Relaxed structures: amorphous SiO2/HfO2 with an oxide layer of 75% La and 25% Cs

Each slab has the added oxide between SiO2 below and HfO2 above. Learned potentials melted, quenched and relaxed it. DFT then relaxed only its middle, for up to 12 steps.

A slab (Cs2Hf24La6O106Si24), relaxed in r2SCAN:
162
Lattice="10.5 0 0 0 10.5 0 0 0 30" pbc="T T F"
O 0.125 0.099 5.351
O 0.422 7.996 5.408
O 2.744 9.601 5.558
O 8.546 9.056 5.654
O 8.246 1.367 5.775
Si 1.164 9.407 5.816
O 8.871 6.288 5.918
O 7.656 3.997 5.959
Si 9.131 0.048 6.057
Si 9.46 7.758 6.138
O 4.395 0.877 6.507
O 6.388 6.367 6.495
O 4.925 8.612 6.572
Si 7.702 5.45 6.694
Si 3.871 9.848 6.742
Si 7.792 2.586 6.765
O 3.899 6.18 7.215
O 3.931 3.467 7.319
Si 5.206 7.167 7.255
O 6.352 2.299 7.418
O 1.158 9.436 7.428
Si 4.771 2.083 7.551
O 9.299 10.493 7.687
O 9.624 7.905 7.774
O 8.867 2.793 7.976
Si 3.706 4.853 8.15
Si 10.282 9.322 8.234
O 7.91 5.144 8.299
O 3.472 9.816 8.33
O 2.251 5.004 8.849
O 5.641 7.363 8.82
O 4.45 1.598 9.064
Si 8.786 3.986 9.087
O 10.253 4.538 9.415
O 4.797 4.961 9.358
O 1.12 2.325 9.511
Si 3.992 0.126 9.667
Si 1.243 3.983 9.702
O 0.17 10.032 9.693
Si 5.361 6.324 10.088
Si 1.066 0.841 10.268
O 7.904 3.527 10.358
O 2.58 0.39 10.487
Cs 7.59 9.091 10.695
O 5.073 10.095 10.652
O 6.814 5.932 10.768
O 1.64 4.263 11.23
O 4.519 6.917 11.284
Si 7.423 4.612 11.49
O 0.459 1.11 11.771
O 8.873 5.068 12.075
O 6.511 4.022 12.658
Si 1.667 4.749 12.752
Cs 4.287 1.529 12.896
Si 0.42 0.373 13.202
O 0.567 5.884 13.191
O 9.641 9.867 13.191
O 3.056 5.249 13.306
O 9.007 7.373 13.31
Si 9.45 5.806 13.373
O 1.792 10.047 13.534
O 1.169 3.488 13.638
La 4.833 6.722 13.572
Si 9.526 8.605 14.22
O 0.136 1.378 14.461
La 7.537 2.913 14.542
O 8.9 5.078 14.696
O 5.793 8.787 14.74
O 2.965 7.838 14.832
Si 1.933 9.089 14.885
Si 1.103 2.609 14.994
O 0.442 8.39 14.97
O 8.436 8.816 15.346
O 2.621 2.259 15.375
O 7.159 0.59 15.523
O 4.548 5.508 15.551
Si 6.972 9.476 15.589
La 2.181 5.532 15.795
O 5.886 3.154 16.07
O 2.42 9.963 16.145
O 0.456 3.443 16.217
O 8.471 2.783 16.566
O 4.938 0.606 16.898
La 4.178 8.653 17.012
La 8.95 5.277 17.146
O 6.636 6.215 17.14
O 6.712 8.94 17.144
Hf 3.193 1.507 17.217
Hf 5.113 4.731 17.345
O 0.537 6.249 17.349
Hf 6.683 1.66 17.416
O 1.219 1.23 17.73
O 3.267 5.839 17.741
Hf 9.989 2.199 17.83
O 3.839 3.194 18.101
Si 6.831 7.559 18.05
O 8.558 0.792 18.155
O 6.766 3.568 18.417
O 8.301 7.347 18.639
O 9.581 3.848 18.893
O 5.507 7.725 18.932
O 2.829 8.12 18.884
O 3.447 0.483 19.033
Hf 1.518 6.474 19.094
O 1.621 4.327 19.272
O 6.382 0.864 19.357
O 5.115 5.149 19.6
O 0.286 8.121 19.634
La 1.271 10.232 19.632
O 10.181 1.637 19.973
Hf 3.476 4.032 20.137
Hf 8.274 0.715 20.183
Hf 6.648 4.077 20.341
O 10.497 5.786 20.542
Hf 9.146 7.378 20.492
Hf 4.129 7.898 20.489
Hf 4.699 0.652 20.555
Hf 0.255 3.732 20.582
O 5.029 2.737 20.693
O 2.878 6.035 20.816
O 8.332 9.327 20.843
O 7.712 5.8 20.925
O 5.384 9.372 20.939
O 7.801 2.493 20.997
O 2.169 2.599 20.981
O 2.806 9.395 21.055
O 3.915 0.649 22.572
O 9.167 0.65 22.584
O 3.915 4.156 22.577
O 9.166 4.152 22.585
O 3.914 7.649 22.574
O 9.167 7.647 22.584
O 1.388 0.649 22.77
O 6.639 0.65 22.774
O 1.385 4.152 22.765
O 6.641 4.151 22.774
O 1.385 7.646 22.771
O 6.639 7.65 22.777
Hf 2.504 2.401 23.052
Hf 7.757 2.4 23.065
Hf 2.505 5.9 23.057
Hf 7.757 5.902 23.068
Hf 2.503 9.398 23.054
Hf 7.755 9.4 23.066
Hf 5.165 0.649 24.159
Hf 10.422 0.648 24.165
Hf 10.423 4.149 24.166
Hf 5.169 4.15 24.162
Hf 5.165 7.649 24.163
Hf 10.42 7.647 24.169
O 3.872 2.401 24.526
O 9.127 2.4 24.539
O 3.871 5.909 24.535
O 9.124 5.906 24.545
O 3.872 9.401 24.527
O 9.128 9.401 24.538
O 1.07 2.402 24.581
O 6.314 2.4 24.586
O 1.069 5.895 24.588
O 6.313 5.898 24.59
O 1.07 9.397 24.587
O 6.314 9.4 24.59

A slab (Cs2Hf24La6O106Si24), relaxed in r2SCAN:
162
Lattice="10.5 0 0 0 10.5 0 0 0 30" pbc="T T F"
O 7.008 1.477 5.409
O 7.602 4.289 5.442
O 7.91 9.407 5.495
O 3.692 1.853 5.61
O 3.615 4.779 5.71
O 8.846 6.849 5.668
O 2.352 7.379 5.785
O 5.194 10.15 5.813
O 0.074 8.82 6.018
O 2.514 9.981 6.111
Si 6.789 10.482 6.054
Si 7.038 2.917 6.179
Si 9.007 8.393 6.22
Si 7.943 5.652 6.315
Si 3.836 0.393 6.363
Si 3.943 3.288 6.364
Si 2.973 6.073 6.532
Si 1.629 8.667 6.506
O 6.534 6.389 6.627
O 5.534 3.272 6.72
O 8.116 2.613 7.345
O 1.665 5.462 7.284
O 4.109 6.675 7.538
O 2.869 3.189 7.594
O 8.678 5.124 7.679
O 6.96 10.434 7.674
O 8.649 8.45 7.819
O 0.127 3.354 7.897
O 3.984 0.674 7.969
Si 5.672 6.67 7.958
Si 1.584 4.051 8.062
O 1.655 8.47 8.132
Si 9.042 3.619 8.193
Si 7.398 9.168 8.595
O 6.181 8.06 8.654
O 5.913 5.393 8.926
Si 3.864 0.586 9.553
O 1.531 4.724 9.599
Si 1.736 8.88 9.645
O 8.807 3.264 9.768
O 0.385 9.711 9.901
O 8.05 9.596 9.999
O 3.106 9.7 9.982
O 5.352 0.659 10.202
O 3.006 1.808 10.155
O 1.895 7.489 10.429
Si 5.253 5.312 10.478
O 4.133 4.096 10.621
Si 1.251 5.987 10.576
O 4.556 6.719 10.695
Si 9.495 9.893 10.711
O 10.163 6.348 10.814
O 9.504 0.944 11.076
Si 8.825 2.415 11.164
Si 3.408 2.839 11.338
O 7.257 2.068 11.55
Si 5.888 1.208 11.658
O 6.338 4.974 11.655
O 9.62 8.822 11.92
O 1.913 5.588 11.984
Si 9.527 7.199 12.069
O 9.834 3.191 12.187
O 4.627 2.152 12.264
O 2.101 2.973 12.271
O 8.029 6.779 12.31
La 4.38 8.269 12.297
O 5.834 10.465 12.665
Si 6.858 5.854 12.98
Si 0.681 3.009 13.139
O 2.942 10.124 13.058
Si 1.296 5.915 13.434
O 10.482 6.897 13.358
O 5.646 6.821 13.45
O 0.83 4.448 13.987
O 0.564 1.814 14.165
O 7.328 4.928 14.206
Hf 4.505 0.399 14.291
O 2.345 6.771 14.27
Cs 4.367 4.355 14.502
La 1.595 9.127 14.6
O 4.11 9.099 15.025
O 6.124 0.367 15.457
O 3.694 1.766 15.487
O 9.916 9.466 15.541
O 8.097 2.481 16.055
La 10.121 1.334 16.286
O 7.538 7.515 16.277
La 7.71 4.847 16.53
O 1.877 10.389 16.571
Cs 1.586 5.244 16.676
La 5.474 8.612 16.754
Hf 6.703 1.494 17.02
Hf 8.986 8.626 17.025
Hf 3.051 1.455 17.381
O 5.943 3.451 17.468
O 7.84 10.29 17.562
O 1.231 2.319 17.667
O 0.165 7.657 17.728
O 4.997 0.431 17.799
O 3.04 7.956 17.855
O 9.255 3.969 18.067
O 3.438 3.222 18.45
Hf 1.567 9.342 18.368
O 10.152 10.224 18.399
O 5.395 6.964 18.641
O 8.378 7.048 18.768
O 2.918 0.202 19.092
O 7.247 1.854 19.188
Hf 5.139 3.622 19.399
O 1.571 5.727 19.418
Hf 8.527 0.017 19.68
Hf 8.39 3.491 19.74
Hf 3.233 6.993 19.656
Hf 10.356 6.973 19.676
La 1.35 3.451 19.772
O 6.858 4.859 19.778
O 6.649 9.374 19.754
Hf 4.785 10.45 19.774
Hf 6.835 7.08 19.924
O 1.503 8.192 20.007
O 9.586 1.824 20.324
O 4.198 5.208 20.297
O 4.708 1.873 20.383
O 9.705 5.114 20.411
O 4.193 8.639 20.416
O 9.378 8.749 20.396
O 2.91 3.488 21.976
O 8.16 3.478 21.977
O 2.909 6.997 21.98
O 8.16 6.981 21.98
O 2.91 10.495 21.983
O 8.159 10.477 21.982
O 0.189 3.485 22.178
O 5.439 3.486 22.172
O 0.187 6.99 22.18
O 5.439 6.989 22.174
O 0.189 10.488 22.178
O 5.439 10.486 22.176
Hf 4.324 1.736 22.461
Hf 9.575 1.735 22.464
Hf 4.327 5.237 22.458
Hf 9.577 5.234 22.463
Hf 4.322 8.738 22.465
Hf 9.573 8.737 22.467
Hf 1.664 3.488 23.565
Hf 6.912 3.48 23.562
Hf 1.662 6.991 23.567
Hf 6.91 6.981 23.565
Hf 1.66 10.49 23.57
Hf 6.909 10.481 23.567
O 2.957 1.744 23.938
O 8.204 1.729 23.935
O 2.96 5.241 23.93
O 8.209 5.225 23.935
O 2.955 8.742 23.94
O 8.204 8.726 23.941
O 0.514 1.74 23.994
O 5.763 1.734 23.989
O 0.519 5.24 23.989
O 5.766 5.234 23.986
O 0.512 8.742 23.996
O 5.762 8.734 23.993

A slab (Cs2Hf24La6O106Si24), relaxed in r2SCAN:
162
Lattice="10.5 0 0 0 10.5 0 0 0 30" pbc="T T F"
O 0.666 5.363 5.316
O 9.705 2.914 5.398
O 2.442 7.147 5.685
O 10.183 0.298 5.825
O 4.953 0.424 5.756
O 7.594 1.298 5.836
O 0.193 8.203 5.922
O 2.316 9.972 5.922
Si 10.303 4.247 6.131
Si 0.956 6.766 6.139
Si 9.18 1.547 6.174
O 4.221 5.457 6.164
O 5.508 2.968 6.291
Si 6.073 1.426 6.438
O 6.653 5.391 6.429
O 4.506 8.368 6.384
Si 0.749 9.684 6.388
Si 3.874 9.891 6.459
O 9.153 5.271 6.59
Si 3.725 6.947 6.621
Si 5.353 4.503 6.808
Si 7.882 5.614 7.435
O 0.578 3.699 7.452
O 0.909 6.389 7.738
O 9.308 1.839 7.773
O 6.154 0.969 8.004
O 0.769 9.697 8.021
O 3.804 10.355 8.023
O 7.91 7.113 8.085
O 3.369 6.848 8.218
O 5.13 4.514 8.43
Si 10.492 2.656 8.548
O 7.689 4.542 8.656
O 1.204 1.643 8.926
Si 2.011 6.292 8.924
Si 4.909 0.551 8.973
Si 0.707 0.11 9.401
Si 6.324 4.719 9.494
O 2.085 4.813 9.567
Si 8.019 7.177 9.716
O 4.37 1.867 9.801
O 9.86 3.51 9.755
O 9.654 0.278 9.949
O 1.483 7.353 10
O 5.401 10.011 10.131
O 6.719 6.175 10.192
O 7.584 8.601 10.217
O 9.43 6.737 10.418
O 5.999 3.763 10.74
O 1.477 10.058 10.723
Si 4.659 2.811 11.091
Si 1.987 4.385 11.144
Si 6.554 9.466 11.139
Si 0.435 6.93 11.159
Si 9.048 0.58 11.446
Si 9.865 3.44 11.386
O 3.493 3.892 11.45
O 7.502 0.174 11.619
O 0.993 3.191 11.627
O 9.03 2.145 11.807
O 1.258 5.673 11.844
O 9.236 4.652 12.185
O 0.375 8.09 12.231
Si 0.977 9.635 12.287
O 5.041 2.046 12.426
O 6.067 8.555 12.372
O 10.053 10.442 12.524
La 7.119 5.483 12.569
O 1.951 9.879 13.477
O 5.151 6.511 13.756
O 6.386 3.912 13.889
Si 6.084 7.835 13.902
Si 5.355 2.631 13.954
O 7.598 7.145 14.14
Cs 0.915 2.041 14.508
O 6.113 1.459 14.724
O 4.003 3.146 14.658
O 5.776 8.782 15.114
Cs 3.787 10.491 15.686
La 4.595 5.173 15.769
O 8.855 2.639 15.939
La 8.298 4.874 15.979
Hf 7.097 1.935 16.427
La 0.927 7.875 16.591
O 9.738 9.347 16.632
O 6.309 3.678 16.678
La 7.526 8.538 16.698
O 9.892 6.176 16.879
O 6.427 6.291 16.927
O 2.871 6.233 16.962
O 6.435 0.154 17.098
La 9.898 0.526 18.422
O 7.774 1.86 18.527
O 1.408 1.815 18.625
O 1.468 9.62 18.59
O 8.208 4.503 18.659
O 4.542 1.806 18.756
O 1.034 4.505 18.799
O 4.573 4.796 18.751
O 8.175 7.035 18.8
O 1 7.059 18.756
O 4.526 9.733 18.848
Hf 2.677 5.705 18.904
Hf 6.499 5.679 18.872
O 7.915 9.666 18.867
Hf 6.263 0.506 19.133
Hf 9.857 5.821 19.101
Hf 2.904 0.623 19.249
O 6.088 7.252 20.059
Hf 8.095 3.096 20.245
O 3.019 7.264 20.156
O 9.823 2.049 20.297
Hf 1.083 3.095 20.283
Hf 4.602 3.224 20.285
Hf 8.158 8.385 20.34
Hf 1.087 8.46 20.281
Hf 4.578 8.487 20.397
O 6.325 2.01 20.586
O 9.889 7.223 20.61
O 9.917 9.712 20.642
O 2.878 1.998 20.707
O 2.843 4.51 20.712
O 6.392 4.528 20.674
O 9.81 4.528 20.759
O 6.325 9.738 20.825
O 2.794 9.776 20.828
O 1.093 3.37 22.438
O 4.596 3.367 22.433
O 8.095 3.371 22.432
O 1.102 8.62 22.419
O 4.596 8.618 22.43
O 8.095 8.621 22.423
O 1.099 0.65 22.616
O 4.6 0.646 22.629
O 8.097 0.648 22.623
O 1.101 5.895 22.622
O 4.599 5.895 22.623
O 8.099 5.898 22.621
Hf 2.849 4.779 22.916
Hf 6.349 4.781 22.912
Hf 9.848 4.783 22.917
Hf 2.848 10.032 22.908
Hf 6.349 10.033 22.914
Hf 9.848 10.036 22.902
Hf 1.098 2.115 24.017
Hf 4.599 2.118 24.018
Hf 8.099 2.119 24.016
Hf 1.101 7.372 24.006
Hf 4.6 7.366 24.013
Hf 8.1 7.371 24.008
O 2.845 0.969 24.437
O 6.351 0.97 24.444
O 9.851 0.971 24.434
O 2.848 3.412 24.392
O 6.346 3.412 24.387
O 9.842 3.415 24.394
O 2.851 6.221 24.438
O 6.35 6.219 24.436
O 9.85 6.226 24.436
O 2.843 8.664 24.383
O 6.352 8.661 24.386
O 9.85 8.666 24.373

A slab (Cs2Hf24La6O106Si24), relaxed in r2SCAN:
162
Lattice="10.5 0 0 0 10.5 0 0 0 30" pbc="T T F"
O 9.567 7.525 5.275
O 6.724 8.22 5.253
O 1.742 6.793 5.731
O 4.538 7.1 5.774
Si 8.147 7.855 6.043
Si 5.357 8.448 6.192
Si 0.199 6.823 6.253
O 7.968 3.675 6.423
O 10.166 5.298 6.503
Si 3.17 6.574 6.503
O 4.016 9.436 6.534
O 6.979 1.038 6.716
O 5.403 3.307 6.704
O 3.407 5.007 6.754
O 8.493 9.266 6.825
O 7.877 6.436 6.888
Si 6.842 2.643 7.051
Si 8.683 5.002 7.109
O 6.141 8.973 7.549
Si 7.304 10.127 7.536
Si 4.506 4.257 7.67
O 0.11 7.643 7.655
O 3.148 7.397 7.907
Si 3.329 9.028 7.982
O 1.824 9.548 8.232
O 5.345 5.358 8.584
O 6.963 2.756 8.661
O 3.683 3.305 8.681
O 8.854 4.557 8.682
Si 0.592 8.653 8.819
O 7.638 0.006 9.063
O 9.391 1.949 9.309
O 4.172 9.455 9.298
O 10.077 9.801 9.302
Si 8.407 3.202 9.412
Si 9.063 0.428 9.832
Si 2.65 2.976 9.947
O 1.285 3.958 9.948
O 2.235 1.44 9.984
Si 5.341 6.085 10.031
O 6.003 7.609 10.02
O 1.01 8.031 10.252
O 3.877 6.728 10.48
Si 4.568 8.305 10.476
O 10.11 5.96 10.754
O 8.983 3.664 10.904
Si 0.033 4.405 10.946
O 5.937 5.135 11.197
O 9.315 0.577 11.407
O 3.513 3.266 11.359
La 2.166 10.218 11.399
Si 0.145 7.301 11.476
O 4.085 8.986 11.812
O 9.385 8.26 11.947
O 7.042 9.728 12.185
O 5.118 1.142 12.273
O 0.508 4.053 12.427
O 7.224 6.988 12.372
Si 3.889 2.22 12.615
O 1.192 7.075 12.622
Si 7.904 8.408 12.613
Si 6.488 5.581 12.698
O 2.587 1.308 12.903
Si 6.401 0.496 13.032
La 9.621 2.2 13.023
La 2.817 5.497 13.171
O 7.479 4.49 13.343
O 7.398 1.685 13.453
O 5.293 5.824 13.781
O 4.333 3.124 13.86
O 7.918 8.492 14.268
O 6.108 10.351 14.557
O 10.458 0.914 14.715
O 1.713 4.46 14.844
Cs 9.513 5.994 14.761
O 0.295 8.764 14.937
O 2.905 7.028 15.011
La 6.353 3.46 15.07
Si 7.262 9.514 15.346
Si 10.19 10.123 15.602
Cs 2.57 1.652 15.923
La 4.951 6.966 16.035
O 8.56 10.209 16.06
Hf 1.754 8.152 16.291
Si 1.814 4.936 16.358
O 3.565 8.978 16.603
O 6.486 5.229 16.656
O 1.04 6.34 16.709
O 6.594 8.877 16.678
O 7.776 2.973 16.945
O 3.401 4.891 16.874
O 0.486 9.965 17.013
O 0.943 3.865 17.256
Hf 7.369 4.284 18.209
Hf 7.497 9.805 18.362
O 1.811 8.394 18.548
O 5.992 0.765 18.564
O 4.981 6.574 18.551
La 3.967 9.785 18.669
O 9.114 0.52 18.804
O 9.148 5.364 18.807
O 1.945 0.547 18.894
Hf 3.886 4.872 18.877
O 8.954 8.416 18.856
O 5.454 3.591 19.007
O 2.067 5.859 19.01
Hf 0.555 4.537 19.064
Hf 0.303 9.738 19.088
O 2.585 3.426 19.482
O 6.29 8.809 19.536
O 7.666 3.056 19.962
Hf 5.859 1.897 20.194
O 0.162 2.946 20.17
Hf 9.162 6.933 20.254
Hf 9.061 1.725 20.408
Hf 2.018 1.805 20.379
Hf 5.468 7.231 20.39
Hf 2.049 7.303 20.359
O 3.747 8.395 20.537
O 0.294 8.315 20.597
O 3.966 1.064 20.683
O 7.304 6.238 20.747
O 0.311 5.795 20.83
O 3.932 5.762 20.833
O 0.318 0.503 20.863
O 7.343 0.628 20.886
O 2.094 1.8 22.494
O 5.605 1.801 22.491
O 9.099 1.807 22.491
O 2.102 7.049 22.486
O 5.597 7.052 22.489
O 9.098 7.055 22.486
O 2.1 4.52 22.683
O 5.598 4.522 22.679
O 9.099 4.527 22.686
O 2.097 9.772 22.684
O 5.598 9.774 22.688
O 9.098 9.777 22.683
Hf 0.348 0.392 22.975
Hf 3.848 0.387 22.974
Hf 7.348 0.393 22.976
Hf 0.35 5.639 22.969
Hf 3.849 5.638 22.97
Hf 7.348 5.641 22.969
Hf 2.098 3.053 24.077
Hf 5.599 3.055 24.073
Hf 9.098 3.054 24.078
Hf 2.097 8.3 24.072
Hf 5.597 8.301 24.075
Hf 9.097 8.305 24.071
O 3.85 1.758 24.444
O 0.35 7.008 24.441
O 3.848 7.006 24.445
O 7.347 7.009 24.444
O 0.346 1.759 24.452
O 7.352 1.76 24.452
O 0.349 4.202 24.501
O 3.849 4.2 24.5
O 7.346 4.203 24.498
O 0.346 9.45 24.5
O 3.845 9.448 24.503
O 7.348 9.45 24.501

A slab (Cs2Hf24La6O106Si24), relaxed in r2SCAN:
162
Lattice="10.5 0 0 0 10.5 0 0 0 30" pbc="T T F"
O 8.241 4.316 5.287
O 5.349 4.508 5.419
O 0.232 5.026 5.406
O 10.277 2.437 5.808
O 2.716 5.594 5.82
O 0.695 7.567 5.876
Si 9.689 3.949 5.992
Si 6.854 4.629 6.101
O 0.072 10.287 6.055
O 8.18 1.117 6.248
Si 1.188 6.043 6.223
O 2.595 9.152 6.235
Si 3.985 4.705 6.345
O 5.634 1.477 6.468
Si 0.996 9.025 6.543
Si 9.772 1.103 6.606
O 3.477 3.138 6.583
O 6.851 6.189 6.611
O 5.046 8.304 7.048
Si 7.044 1.832 7.163
Si 4.295 1.884 7.28
O 6.988 3.467 7.253
Si 3.743 9.258 7.384
O 3.729 0.395 7.598
O 9.613 4.097 7.619
O 4.532 5.652 7.595
Si 5.669 6.847 7.55
O 0.929 5.877 7.834
O 0.747 9.041 8.153
O 9.845 1.242 8.258
O 7.288 1.22 8.659
O 4.702 2.615 8.665
Si 10.188 5.199 8.658
O 3.22 8.6 8.777
O 8.946 6.193 8.942
O 6.398 7.083 8.976
Si 1.7 8.765 9.402
Si 8.722 1.452 9.488
Si 7.79 6.878 9.823
O 8.392 8.365 10
Si 4.01 2.761 10.115
O 2.656 3.649 10.108
O 0.344 4.827 10.111
O 8.758 2.847 10.263
O 1.545 10.096 10.259
O 3.481 1.235 10.406
O 1.4 7.603 10.446
O 8.809 0.28 10.608
Si 1.687 4.588 11.007
O 7.453 6.049 11.123
La 5.257 9.619 11.146
Si 2.169 0.685 11.187
O 5.008 3.207 11.278
Si 8.563 9.331 11.285
O 0.981 1.685 11.55
O 2.606 5.773 11.575
Si 2.308 7.35 11.816
O 3.678 8.158 11.852
La 8.381 4.247 12.066
O 7.194 9.171 12.114
O 9.83 8.995 12.223
O 5.744 0.899 12.371
O 1.093 4.012 12.426
O 2.854 0.151 12.561
Si 5.471 2.442 12.701
Si 0.691 2.534 12.902
O 1.383 7.633 13.144
O 6.632 3.363 13.283
Si 10.258 7.963 13.444
O 9.721 2.491 13.493
O 4.103 2.33 13.69
O 9.378 6.667 13.657
Si 3.084 1.082 13.879
O 1.595 1.817 14.087
O 10.354 9.024 14.747
O 3.359 0.12 15.126
Cs 6.528 8.755 15.083
La 9.863 0.827 15.257
O 8.058 1.755 16.106
Cs 8.479 5.151 16.081
La 1.764 8.849 16.118
O 2.799 3.601 16.37
O 0.843 0.256 16.942
La 3.425 5.584 16.879
La 3.554 1.729 16.961
O 1.299 6.882 17.03
O 5.909 0.461 17.101
Si 6.834 1.804 17.114
O 5.908 3.143 17.103
O 5.388 6.892 17.094
O 7.308 1.814 18.717
O 2.031 8.9 18.672
O 7.212 8.781 18.777
O 2.046 1.881 18.852
O 10.026 1.873 18.925
O 4.612 5.143 18.914
O 2.014 5.18 18.891
O 9.994 5.241 18.9
O 7.173 5.283 18.851
O 10.022 8.78 18.877
O 4.686 8.883 18.937
Hf 0.78 7.023 19.048
Hf 5.979 7.07 18.987
Hf 0.751 0.06 19.111
O 4.732 1.773 19.079
Hf 6.01 3.617 19.243
Hf 5.995 10.425 19.213
Hf 0.782 3.55 19.357
Hf 8.66 1.78 20.427
Hf 8.589 5.34 20.402
Hf 3.335 8.808 20.402
Hf 8.621 8.753 20.371
Hf 3.337 1.784 20.519
Hf 3.35 5.298 20.49
O 2.201 7.082 20.518
O 2.195 0.046 20.603
O 7.49 0.062 20.586
O 7.505 3.501 20.624
O 7.487 7.063 20.588
O 10.009 0.061 20.828
O 2.198 3.529 20.8
O 4.725 7.011 20.795
O 10.002 7.026 20.829
O 4.739 0.015 20.91
O 10.011 3.539 20.918
O 4.754 3.572 20.911
O 3.607 1.794 22.555
O 8.856 1.788 22.555
O 3.605 5.289 22.555
O 8.855 5.292 22.555
O 3.604 8.788 22.553
O 8.855 8.791 22.556
O 0.886 1.789 22.751
O 6.134 1.79 22.753
O 0.884 5.285 22.752
O 6.134 5.291 22.75
O 0.882 8.788 22.751
O 6.135 8.79 22.752
Hf 5.023 0.039 23.036
Hf 10.271 0.04 23.037
Hf 5.02 3.54 23.038
Hf 10.271 3.537 23.038
Hf 5.02 7.041 23.037
Hf 10.27 7.037 23.037
Hf 2.358 1.789 24.141
Hf 7.608 1.789 24.142
Hf 2.358 5.286 24.141
Hf 7.606 5.29 24.14
Hf 2.357 8.787 24.138
Hf 7.609 8.789 24.142
O 3.655 0.041 24.506
O 8.905 0.042 24.513
O 3.654 3.542 24.513
O 8.902 3.54 24.51
O 3.655 7.039 24.512
O 8.906 7.04 24.513
O 1.213 0.039 24.564
O 6.463 0.039 24.567
O 1.211 3.537 24.568
O 6.461 3.541 24.565
O 1.214 7.037 24.561
O 6.463 7.042 24.564

A slab (Cs2Hf24La6O106Si24), relaxed in r2SCAN:
162
Lattice="10.5 0 0 0 10.5 0 0 0 30" pbc="T T F"
O 6.974 1.133 5.334
O 4.211 0.313 5.515
O 9.504 0.503 5.524
O 8.792 3.213 5.524
O 1.548 0.157 5.558
Si 8.408 1.641 5.923
O 10.424 8.464 6.052
Si 5.689 0.572 6.185
Si 2.854 0.858 6.23
O 9.564 5.928 6.172
Si 0.152 10.073 6.218
O 3.076 2.492 6.305
Si 8.686 4.574 6.469
O 7.142 5.053 6.451
O 6.045 9.573 6.679
Si 9.586 7.378 6.949
O 8.088 7.968 7.048
O 4.683 4.481 7.068
O 5.433 1.809 7.221
Si 4.251 2.934 7.367
Si 5.97 5.375 7.514
O 8.391 1.663 7.557
O 5.741 6.997 7.593
Si 6.633 8.383 7.592
O 2.651 0.529 7.841
O 0.504 2.255 7.896
O 0.215 10.229 7.853
O 9.149 4.119 7.963
Si 9.465 2.589 8.359
Si 1.196 0.878 8.474
O 10.138 7.206 8.483
O 3.826 2.789 8.907
O 6.43 4.784 8.95
O 6.766 9.087 9.034
O 1.986 6.41 9.234
Si 0.684 7.259 9.699
O 9.588 2.55 9.979
O 3.793 8.176 9.957
O 1.252 1.03 10.069
Si 3.329 3.627 10.199
O 3.917 5.16 10.19
Si 3.245 6.633 10.247
O 1.226 8.703 10.261
O 1.704 3.541 10.444
Si 6.674 5.324 10.457
Si 6.93 8.403 10.547
O 8.279 5.354 10.565
O 6.165 6.902 10.643
Si 0.558 2.389 10.655
O 0.068 6.486 10.988
O 8.43 7.942 11.057
Si 2.661 8.712 11.12
Si 9.038 6.463 11.444
O 3.976 2.929 11.504
O 6.149 4.335 11.623
O 6.483 9.54 11.588
O 2.736 7.121 11.756
O 6.052 1.597 12.076
O 2.875 9.92 12.095
O 0.334 2.108 12.221
O 8.45 0.751 12.373
Si 5.433 3.066 12.376
Si 6.875 0.284 12.627
O 8.858 6.045 12.995
Si 9.441 1.796 13.133
La 2.718 1.548 13.211
O 8.754 3.273 13.314
O 4.979 3.22 13.873
Cs 5.355 7.14 13.979
Si 8.774 4.777 14.081
O 6.571 10.296 14.104
O 10.021 1.168 14.468
Cs 9.349 8.579 14.757
O 2.278 3.174 14.925
O 7.434 4.853 14.938
O 10.088 4.771 15.008
O 2.824 0.687 15.254
Si 2.549 2.094 16.108
La 1.734 5.408 16.137
La 9.447 2.68 16.228
La 5.716 4.008 16.361
O 4.045 5.745 16.439
O 4.12 8.51 16.534
O 0.914 7.48 16.623
La 6.077 9.845 16.558
O 7.404 2.109 16.838
O 7.472 8.161 16.772
La 2.075 9.449 16.76
O 1.13 1.947 16.918
O 3.926 2.35 16.918
Hf 4.27 6.967 18.104
O 6.109 5.872 18.175
O 2.078 5.755 18.346
O 9.389 6.026 18.486
O 2.474 0.519 18.586
O 5.834 0.654 18.568
O 9.419 0.822 18.553
O 9.47 3.287 18.569
O 9.509 8.566 18.629
O 5.832 3.243 18.705
Hf 7.702 7.322 18.658
O 2.481 8.281 18.73
O 5.738 8.4 18.678
O 2.395 3.129 18.898
Hf 0.579 7.193 18.908
Hf 7.61 1.93 18.957
Hf 0.69 1.914 19.09
Hf 4.129 1.965 19.073
O 4.143 5.795 19.89
Hf 5.904 4.729 20.121
Hf 9.355 4.68 20.123
Hf 9.396 9.883 20.146
Hf 2.386 4.677 20.161
Hf 2.495 9.716 20.237
Hf 5.828 9.762 20.207
O 7.607 5.807 20.273
O 0.682 0.467 20.434
O 7.621 0.486 20.357
O 0.617 5.78 20.401
O 4.154 0.551 20.489
O 7.654 8.487 20.486
O 0.565 3.254 20.635
O 7.672 3.264 20.552
O 0.668 8.466 20.598
O 4.183 3.328 20.657
O 4.156 8.554 20.723
O 2.39 4.421 22.292
O 5.901 4.419 22.294
O 9.398 4.421 22.295
O 2.393 9.669 22.287
O 5.902 9.669 22.288
O 9.396 9.67 22.288
O 2.392 1.892 22.486
O 5.898 1.891 22.484
O 9.394 1.893 22.489
O 2.396 7.141 22.487
O 5.894 7.139 22.483
O 9.393 7.14 22.487
Hf 0.643 3.008 22.778
Hf 4.145 3.006 22.771
Hf 7.646 3.01 22.776
Hf 0.643 8.255 22.769
Hf 4.146 8.256 22.772
Hf 7.645 8.257 22.77
Hf 2.393 0.417 23.873
Hf 5.896 0.421 23.873
Hf 9.394 0.417 23.875
Hf 2.393 5.669 23.878
Hf 5.894 5.672 23.878
Hf 9.394 5.67 23.88
O 4.141 4.375 24.242
O 0.647 9.62 24.244
O 4.146 9.624 24.242
O 7.648 9.624 24.245
O 0.643 1.563 24.304
O 4.145 1.565 24.296
O 7.644 1.567 24.303
O 0.646 4.374 24.254
O 7.649 4.375 24.253
O 0.643 6.817 24.301
O 4.146 6.817 24.304
O 7.641 6.818 24.301
